Relaxed surfaces of GaTeBeAs (P3m1)

Miller indices refer to the conventional cell with roughly a = 4.0 Å, c = 19.7 Å. A slab's termination, or an adsorbate's site, needn't be the most stable one. Unless it was free, the lattice is the bulk crystal's, which may come from another functional.

A (10-10) slab (9 As, 9 Be, 9 Ga and 9 Te atoms), relaxed in r2SCAN+rVV10 with the first 12 atoms held:
36
Lattice="3.9774 0 0 0 19.7008 0 0 0 22.2972" pbc="T T F"
Ga 0 0.001 10.575
Te 0 2.679 10.575
Be 0 6.788 10.575
Te 0 9.202 10.575
Ga 0 13.127 10.575
As 0 15.619 10.575
Be 1.989 3.514 11.723
Te 1.989 5.934 11.723
Be 1.989 10.072 11.723
As 1.989 12.314 11.723
Ga 1.989 16.415 11.723
As 1.989 18.914 11.723
As 1.989 15.765 6.883
Te 1.989 2.786 6.962
Te 1.989 9.289 6.992
Be 1.989 7.098 7.639
Ga 1.989 13.505 7.619
Ga 1.989 0.349 7.667
Be 0 3.462 8.238
Te 0 5.922 8.23
Be 0 10.013 8.229
As 0 12.295 8.22
Ga 0 16.248 8.218
As 0 18.852 8.233
Te 1.989 2.646 14.034
As 1.989 15.581 14.044
Be 1.989 6.748 14.09
Te 1.989 9.207 14.056
Ga 1.989 12.988 14.104
Ga 1.989 19.58 14.102
Be 0 3.818 14.641
Ga 0 16.81 14.629
Be 0 10.423 14.667
Te 0 6.011 15.293
As 0 12.444 15.366
As 0 19.057 15.408

A (11-20) slab (18 As, 18 Be, 18 Ga and 18 Te atoms), relaxed in r2SCAN+rVV10:
72
Lattice="6.889 0 0 0 19.7008 0 0 0 24.2034" pbc="T T F"
As 1.254 12.345 6.934
As 5.624 15.639 6.921
As 1.275 18.911 6.899
Te 5.663 2.641 6.979
Te 1.211 5.905 6.986
Te 5.684 9.202 6.997
Ga 6.104 0.152 7.604
Be 0.812 3.689 7.587
Be 6.081 6.986 7.586
Be 0.82 10.312 7.581
Ga 6.102 13.343 7.6
Ga 0.796 16.618 7.595
Be 4.625 3.458 9.043
Be 2.259 6.742 9.041
Ga 2.238 13.064 9.039
Ga 4.648 16.341 9.04
Ga 2.236 19.626 9.026
Te 2.308 2.627 9.119
Te 4.577 5.893 9.105
Te 2.307 9.169 9.1
Be 4.625 10.028 9.052
As 4.56 12.275 9.117
As 2.326 15.568 9.128
As 4.556 18.852 9.138
Te 5.734 2.641 11.088
Be 1.151 3.472 11.122
Te 1.151 5.896 11.088
Be 5.733 6.742 11.122
Te 5.735 9.16 11.093
Be 1.152 10.023 11.119
As 1.141 12.268 11.086
Ga 5.725 13.073 11.132
As 5.746 15.571 11.086
Ga 1.16 16.364 11.132
As 1.141 18.869 11.079
Ga 5.726 19.657 11.138
Te 2.289 2.641 13.116
Be 4.595 3.472 13.081
Te 4.595 5.896 13.115
Be 2.289 6.742 13.081
Te 2.291 9.16 13.111
Be 4.596 10.023 13.084
As 4.585 12.268 13.117
Ga 2.281 13.073 13.072
As 2.301 15.571 13.118
Ga 4.605 16.364 13.071
As 4.586 18.869 13.124
Ga 2.282 19.657 13.066
Te 5.752 2.627 15.085
Te 1.133 5.893 15.098
Te 5.752 9.169 15.103
As 1.116 12.275 15.087
As 5.77 15.568 15.075
As 1.112 18.852 15.065
Be 1.18 3.458 15.161
Be 5.703 6.742 15.163
Be 1.18 10.028 15.151
Ga 5.682 13.064 15.164
Ga 1.203 16.341 15.164
Ga 5.68 19.626 15.178
Ga 2.66 0.152 16.6
Be 4.256 3.689 16.617
Be 2.636 6.986 16.618
Be 4.264 10.312 16.623
Ga 2.658 13.343 16.603
Ga 4.24 16.618 16.608
Te 2.218 2.641 17.225
Te 4.655 5.905 17.217
Te 2.24 9.202 17.207
As 4.699 12.345 17.269
As 2.18 15.639 17.283
As 4.719 18.911 17.304

A (01-11) slab (18 As, 18 Be, 18 Ga and 18 Te atoms), relaxed in r2SCAN+rVV10 with the first 30 atoms held:
72
Lattice="7.9548 0 0 -1.9887 19.9996 0 0 0 24.9652" pbc="T T F"
Ga 0 0.792 10.523
Ga 3.977 0.792 10.523
Te 1.989 6.835 10.632
Te 5.966 6.835 10.632
Be 1.989 4.45 11.049
Be 5.966 4.45 11.049
As 1.989 16.77 11.226
As 5.966 16.77 11.226
Ga 1.989 14.316 11.655
Ga 5.966 14.316 11.655
As 1.989 0.214 11.79
As 5.966 0.214 11.79
Ga 0 17.752 12.22
Ga 3.977 17.752 12.22
Te 1.989 10.449 12.331
Te 5.966 10.449 12.331
Be 1.989 8.071 12.747
Be 5.966 8.071 12.747
As 0 13.712 12.926
As 3.977 13.712 12.926
Be 0 11.503 13.313
Be 3.977 11.503 13.313
Te 1.989 4.023 13.455
Te 5.966 4.023 13.455
Ga 1.989 1.385 13.916
Ga 5.966 1.385 13.916
Te 0 7.428 14.025
Te 3.977 7.428 14.025
Be 0 5.043 14.442
Be 3.977 5.043 14.442
As 0 16.279 7.571
As 3.978 16.375 7.622
Ga 1.994 1.966 7.69
Ga 3.977 19.768 8.126
As -1.692 19.68 8.309
As 1.691 19.68 8.309
Ga 0 14.226 8.712
Ga 3.977 14.275 8.718
Te 0 9.933 8.802
Te 3.978 9.922 8.794
Ga 1.94 17.167 8.799
Ga 6.015 17.167 8.799
As 1.998 13.107 9.492
As 5.956 13.107 9.492
Be 0.001 7.875 9.823
Be 3.976 7.87 9.821
Be 1.996 10.86 9.887
Be 5.959 10.86 9.887
Te 0.011 3.439 9.965
Te 3.966 3.44 9.965
As 0 17.358 14.66
As 3.977 17.358 14.655
Ga 1.988 18.686 14.994
Ga 5.967 18.686 14.994
Ga 0 14.879 15.104
Ga 3.977 14.877 15.103
As -0.001 1.016 15.321
As 3.978 1.017 15.321
Te 0 11.02 15.755
Te 3.977 11.02 15.755
Be 1.989 12.288 16.139
Be 5.966 12.288 16.139
Be 0 8.568 16.214
Be 3.978 8.568 16.214
As 1.988 14.412 16.415
As 5.966 14.412 16.415
Te -0.001 4.502 16.833
Te 3.978 4.502 16.833
Be 1.989 5.767 17.143
Be 5.966 5.768 17.146
Te 1.989 8.072 17.518
Te 5.966 8.073 17.519

A (11-21) slab (18 As, 18 Be, 18 Ga and 18 Te atoms), relaxed in r2SCAN+rVV10 with the first 26 atoms held:
72
Lattice="6.889 0 0 3.4445 19.8009 0 0 0 26.0527" pbc="T T F"
As 8.037 18.619 11.008
Ga 5.741 19.403 11.087
Te 2.296 2.266 11.356
Be 4.593 3.097 11.44
Te 4.593 5.505 11.683
Be 2.296 6.354 11.769
Te 2.296 8.756 12.011
Be 4.593 9.622 12.099
As 4.593 11.852 12.324
Ga 2.296 12.662 12.406
As 9.185 15.141 12.656
Ga 4.593 15.933 12.736
As 4.593 18.419 12.987
Ga 9.185 19.203 13.066
Te 5.741 2.067 13.335
Be 1.148 2.897 13.419
Te 1.148 5.305 13.662
Be 5.741 6.154 13.747
Te 5.741 8.557 13.99
Be 8.037 9.422 14.077
As 8.037 11.653 14.303
Ga 5.741 12.462 14.384
As 5.741 14.941 14.635
Ga 8.037 15.733 14.714
As 8.037 18.219 14.965
Ga 5.741 19.003 15.045
Te 2.351 2.548 7.29
Te 4.681 5.966 7.576
Te 2.244 9.218 7.925
Ga 3.214 0.128 7.999
Be 4.287 3.711 7.961
As 4.707 12.348 8.177
Be 2.651 6.956 8.28
As 9.05 15.625 8.494
Be 4.275 10.254 8.612
Ga 2.649 13.253 8.922
As 4.565 18.827 8.912
Ga 9.036 19.65 9.034
Ga 4.283 16.387 9.21
Te 5.806 2.504 9.371
Be 1.258 3.275 9.383
Te 1.155 5.698 9.668
Be 5.712 6.55 9.726
Te 5.76 8.965 10.013
Be 8.081 9.817 10.063
As 8.007 12.05 10.332
Ga 5.678 12.822 10.359
As 5.802 15.307 10.686
Ga 8.106 16.132 10.702
Te 2.314 1.868 15.313
Be 4.643 2.674 15.484
Te 4.581 5.107 15.647
Be 2.263 5.938 15.787
Te 2.304 8.356 15.977
Be 4.612 9.212 16.1
As 4.534 11.45 16.262
Ga 2.222 12.28 16.441
As 9.148 14.802 16.665
Ga 4.596 15.561 16.753
Be 0.794 2.749 16.941
As 4.779 18.033 17.083
Ga 8.89 18.925 17.157
Be 6.086 6.04 17.271
Te 5.632 1.75 17.508
Be 7.705 9.347 17.596
Te 1.219 4.903 17.74
Ga 6.079 12.335 17.882
Te 5.678 8.19 18.063
Ga 7.406 15.717 18.122
As 8.133 11.302 18.44
As 6.928 18.109 18.563
As 5.491 14.494 18.774
